Relaxed structures from a DFT study of the aqueous cleavage of the Ge-F bond of [GeF4-F]⁻ by OH⁻; 3 further explicit waters

They can include metastable forms and fragments. Learned potentials proposed many of the starting structures.

The reactants' complex (5 F, 1 Ge, 7 H and 4 O atoms, charge -2, singlet), relaxed in B3LYP-D4 in a continuum of water:
17
pbc="F F F"
F 2.057 -0.851 -0.081
Ge 1.018 -1.923 0.872
F -0.062 -2.117 -0.562
F 2.086 -1.693 2.295
F -0.353 -1.295 1.801
F 1.334 -3.657 0.878
O -2.414 0.578 0.877
O -0.919 1.953 -0.774
O 1.414 2.005 0.402
O -0.492 -0.005 -2.474
H -1.867 1.144 0.238
H -1.788 -0.09 1.199
H -1.265 2.787 -1.12
H 0.511 2.026 -0.061
H 1.746 1.109 0.238
H -0.334 -0.75 -1.869
H -0.671 0.778 -1.859

The products' complex (5 F, 1 Ge, 7 H and 4 O atoms, charge -2, singlet), relaxed in B3LYP-D4 in a continuum of water:
17
pbc="F F F"
F -2.225 -1.971 0.557
Ge -0.471 -1.512 0.239
F 0.034 -2.676 1.578
F -0.34 -2.886 -0.988
F -0.625 -0.166 1.509
F 2.349 1.042 0.058
O -0.925 -0.298 -1.089
O 1.398 -1.12 0.02
O 0.205 2.161 -1.269
O -1.231 2.484 1.143
H 1.915 -1.687 0.613
H -0.234 1.271 -1.281
H -0.96 -0.763 -1.938
H -0.761 2.569 0.284
H 1.065 1.958 -0.85
H -1.091 1.538 1.357
H 1.897 0.055 0.057

An intermediate (5 F, 1 Ge, 7 H and 4 O atoms, charge -2, singlet), relaxed in B3LYP-D4 in a continuum of water:
17
pbc="F F F"
F -2.196 0.494 -2.003
Ge -1.771 -0.313 -0.406
F -3.273 0.397 0.386
F -2.748 -1.772 -0.938
F -0.272 -1.065 -1.191
F -1.384 -1.242 1.162
O 1.778 1.982 -0.156
O -0.745 1.133 0.146
O 2.326 -0.732 -0.452
O 1.212 -1.492 2.048
H 0.823 1.708 -0.075
H 1.827 2.475 -0.989
H -1.307 1.756 0.63
H 1.432 -0.927 -0.807
H 2.307 0.249 -0.364
H 1.712 -1.243 1.241
H 0.277 -1.408 1.769
